Relaxed crystal structures

GeTa2Te4 (P21/c), relaxed in r2SCAN+rVV10:
{"group": "P2_1/a", "cell": {"a": 6.476, "b": 7.899, "c": 7.564, "beta": 106.74}, "sites": [["Ge", "2a", 0, 0, 0], ["Ta", "4e", 0.6063, 0.1583, -0.0007], ["Te", "4e", 0.3733, 0.1177, 0.2608], ["Te", "4e", 0.1972, 0.1171, 0.7375]]}

Mg2GeTe4 (Fd-3m), relaxed in r2SCAN+rVV10:
{"group": "Fd-3m", "origin": 2, "cell": {"a": 11.835}, "sites": [["Ge", "8a", 0.125, 0.125, 0.125], ["Mg", "16d", 0.5, 0.5, 0.5], ["Te", "32e", 0.2545, 0.2545, 0.2545]]}

Ba3GeTe5 (I4/mcm), relaxed in r2SCAN+rVV10:
{"group": "I4/mcm", "cell": {"a": 9.174, "c": 15.778}, "sites": [["Ba", "4a", 0, 0, 0.25], ["Ba", "8h", 0.6541, 0.1541, 0], ["Ge", "4b", 0, 0.5, 0.25], ["Te", "4c", 0, 0, 0], ["Te", "16l", 0.153, 0.653, 0.148]]}

Na4GeTe4 (P-421c), relaxed in r2SCAN+rVV10:
{"group": "P-42_1c", "cell": {"a": 8.57, "c": 7.759}, "sites": [["Ge", "2a", 0, 0, 0], ["Te", "8e", 0.0981, 0.2322, 0.1866], ["Na", "8e", 0.3053, 0.0865, 0.4725]]}

ScGeTe3 (P-31m), relaxed in r2SCAN+rVV10:
{"group": "P-31m", "cell": {"a": 7.091, "c": 7.15}, "sites": [["Sc", "2c", "1/3", "2/3", 0], ["Ge", "2e", 0, 0, 0.167], ["Te", "6k", 0.3514, 0, 0.2609]]}

Mn2GeTe4 (Pnma), relaxed in r2SCAN+rVV10:
{"group": "Pnma", "cell": {"a": 14.312, "b": 8.256, "c": 6.793}, "sites": [["Mn", "4a", 0, 0, 0], ["Mn", "4c", 0.2326, 0.25, 0.5009], ["Ge", "4c", 0.4149, 0.25, 0.9094], ["Te", "4c", 0.0794, 0.25, 0.7567], ["Te", "4c", 0.4073, 0.25, 0.2897], ["Te", "8d", 0.1692, 0.5056, 0.2405]]}

ScGeTe3 (P-31m), relaxed in r2SCAN:
{"group": "P-31m", "cell": {"a": 7.13, "c": 7.431}, "sites": [["Sc", "2c", "1/3", "2/3", 0], ["Ge", "2e", 0, 0, 0.1609], ["Te", "6k", 0.3504, 0, 0.2509]]}
